Relaxed structures: I4/mmm K2MgH4(001) on F-43m AlP(110)

4 cells of K2MgH4(001) on 3 of AlP(110), with [1-10] along [001]; the film is strained by +2.8% and −3.1% in the plane and +0.3% along its normal. The learned potential PET-MAD placed the film on the substrate, for up to three pairs of terminations. DFT then relaxed up to 6 Å on each side of the interface, with the rest of the substrate held and the rest of the film rigid, and the same atoms of each slab alone.

The interface (30 Al, 48 H, 24 K, 12 Mg and 30 P atoms), relaxed in r2SCAN+rVV10:
144
Lattice="0 5.4636 0 -11.59 0 0 0 0 51.2" pbc="T T F"
P -7.732 1.223 6.559
P -3.868 1.223 6.559
P -0.005 1.223 6.559
Al -9.663 2.326 7.167
Al -5.799 2.326 7.167
Al -1.936 2.326 7.167
Al -7.728 0.003 8.581
Al -3.864 0.003 8.581
Al -0.001 0.003 8.581
P -9.66 4.099 8.676
P -5.797 4.099 8.676
P -1.934 4.099 8.676
P -7.727 1.342 10.574
P -3.863 1.342 10.574
P 0 1.342 10.574
Al -9.657 2.717 10.613
Al -5.794 2.717 10.613
Al -1.93 2.717 10.613
Al -7.727 0 12.521
Al -3.863 0 12.521
Al 0 0 12.521
P -9.658 4.098 12.521
P -5.795 4.098 12.521
P -1.932 4.098 12.521
P -7.727 1.366 14.453
P -3.863 1.366 14.453
P 0 1.366 14.453
Al -9.658 2.732 14.453
Al -5.795 2.732 14.453
Al -1.932 2.732 14.453
Al -7.727 0 16.384
Al -3.863 0 16.384
Al 0 0 16.384
P -9.658 4.098 16.384
P -5.795 4.098 16.384
P -1.932 4.098 16.384
P -7.727 1.366 18.316
P -3.863 1.366 18.316
P 0 1.366 18.316
Al -9.658 2.732 18.316
Al -5.795 2.732 18.316
Al -1.932 2.732 18.316
Al -11.583 5.448 20.224
Al -3.875 5.445 20.214
Al -7.725 0.001 20.255
P -9.654 4.077 20.264
P -5.802 4.071 20.275
P -1.934 4.079 20.262
P -3.886 1.386 22.136
P -7.73 1.337 22.203
P -11.578 1.377 22.159
Al -9.623 2.74 22.248
Al -1.934 2.712 22.222
Al -5.843 2.745 22.274
Al -11.564 5.055 23.645
Al -3.883 5.055 23.589
Al -7.74 5.351 24.087
P -1.939 3.974 24.23
P -9.666 3.944 24.254
P -5.786 3.994 24.279
H -7.749 0.732 25.472
K -0.557 2.433 27.031
K -6.519 2.324 27.075
K -3.349 4.981 27.163
H -3.588 2.238 27.277
K -9.488 5.1 27.261
H -0.605 5.166 27.332
H -9.346 2.34 27.406
H -5.074 3.722 29.138
H -7.823 0.932 29.227
H -5.085 0.914 29.165
Mg -3.551 2.298 29.176
H -7.819 3.743 29.2
H -2.116 3.699 29.237
H -2.136 0.943 29.305
Mg -9.36 2.348 29.265
H -10.788 3.735 29.329
Mg -0.651 5.099 29.263
H -10.784 0.981 29.367
Mg -6.445 5.059 29.512
K -6.437 2.327 31.223
H -3.644 2.33 31.195
K -0.686 2.347 31.178
K -9.407 5.08 31.232
K -3.497 5.051 31.192
H -9.248 2.356 31.257
H -0.687 5.069 31.289
H -6.417 5.052 31.383
K -9.353 2.333 34.048
H -6.455 2.333 33.998
K -3.558 2.333 34.048
H -0.66 2.333 33.998
H -9.353 5.065 33.998
K -6.455 5.065 34.048
H -3.558 5.065 33.998
K -0.66 5.065 34.048
H -10.802 0.967 36.002
H -7.904 0.967 36.002
H -5.007 0.967 36.002
H -2.109 0.967 36.002
Mg -6.455 2.333 36.002
Mg -0.66 2.333 36.002
H -10.802 3.699 36.002
H -7.904 3.699 36.002
H -5.007 3.699 36.002
H -2.109 3.699 36.002
Mg -9.353 5.065 36.002
Mg -3.558 5.065 36.002
K -9.353 2.333 37.957
H -6.455 2.333 38.007
K -3.558 2.333 37.957
H -0.66 2.333 38.007
H -9.353 5.065 38.007
K -6.455 5.065 37.957
H -3.558 5.065 38.007
K -0.66 5.065 37.957
H -9.352 2.333 40.709
H -3.557 2.333 40.709
H -6.455 5.064 40.709
H -0.66 5.064 40.709
K -6.46 2.33 40.774
K -0.665 2.33 40.774
K -9.358 5.062 40.774
K -3.563 5.062 40.774
H -10.801 0.963 42.689
H -7.902 0.965 42.693
H -5.006 0.963 42.689
H -2.107 0.965 42.693
Mg -9.354 2.329 42.706
Mg -3.559 2.329 42.706
H -10.8 3.697 42.693
H -7.903 3.695 42.689
H -5.005 3.697 42.693
H -2.108 3.695 42.689
Mg -6.457 5.061 42.706
Mg -0.662 5.061 42.706
H -9.358 2.327 44.686
K -6.457 2.327 44.65
H -3.563 2.327 44.686
K -0.662 2.327 44.65
K -9.355 5.059 44.65
H -6.46 5.059 44.686
K -3.56 5.059 44.65
H -0.665 5.059 44.686

The strained slab of I4/mmm K2MgH4(001) alone (48 H, 24 K and 12 Mg atoms), relaxed in r2SCAN+rVV10:
84
Lattice="0 5.4636 0 -11.59 0 0 0 0 30.72" pbc="T T F"
H -9.356 2.328 6.69
K -6.462 2.332 6.724
H -3.566 2.33 6.683
K -0.657 2.331 6.717
K -9.348 5.061 6.722
H -6.462 5.064 6.688
K -3.565 5.061 6.719
H -0.662 5.063 6.685
H -10.8 0.966 8.683
H -7.904 0.97 8.682
H -5.008 0.967 8.682
H -2.11 0.969 8.674
Mg -9.352 2.333 8.667
Mg -3.557 2.334 8.661
H -10.804 3.697 8.681
H -7.904 3.699 8.682
H -5.007 3.702 8.678
H -2.11 3.699 8.676
Mg -6.455 5.068 8.667
Mg -0.66 5.066 8.662
K -6.457 2.335 10.591
K -0.669 2.334 10.59
K -9.352 5.066 10.591
K -3.554 5.067 10.59
H -9.35 2.335 10.659
H -3.555 2.337 10.656
H -6.454 5.069 10.659
H -0.666 5.067 10.657
H -6.458 2.332 13.349
H -0.663 2.332 13.349
H -9.355 5.064 13.349
H -3.56 5.064 13.349
K -9.355 2.332 13.399
K -3.56 2.332 13.399
K -6.458 5.064 13.399
K -0.663 5.064 13.399
H -10.804 0.966 15.353
H -7.907 0.966 15.353
H -5.009 0.966 15.353
H -2.112 0.966 15.353
Mg -6.458 2.332 15.353
Mg -0.663 2.332 15.353
H -10.804 3.698 15.353
H -7.907 3.698 15.353
H -5.009 3.698 15.353
H -2.112 3.698 15.353
Mg -9.355 5.064 15.353
Mg -3.56 5.064 15.353
K -9.355 2.332 17.308
K -3.56 2.332 17.308
K -6.458 5.064 17.308
K -0.663 5.064 17.308
H -6.458 2.332 17.358
H -0.663 2.332 17.358
H -9.355 5.064 17.358
H -3.56 5.064 17.358
H -9.354 2.331 20.06
K -6.463 2.329 20.125
H -3.56 2.331 20.06
K -0.668 2.329 20.125
K -9.36 5.061 20.125
H -6.457 5.063 20.06
K -3.565 5.061 20.125
H -0.662 5.063 20.06
H -10.803 0.962 22.04
H -7.904 0.964 22.044
H -5.008 0.962 22.04
H -2.109 0.964 22.044
H -10.802 3.695 22.044
H -7.906 3.694 22.04
H -5.007 3.695 22.044
H -2.111 3.694 22.04
Mg -9.357 2.328 22.057
Mg -3.562 2.328 22.057
Mg -6.459 5.059 22.057
Mg -0.664 5.059 22.057
H -9.36 2.325 24.037
K -6.46 2.326 24.001
H -3.565 2.325 24.037
K -0.665 2.326 24.001
K -9.357 5.058 24.001
H -6.463 5.057 24.037
K -3.562 5.058 24.001
H -0.667 5.057 24.037
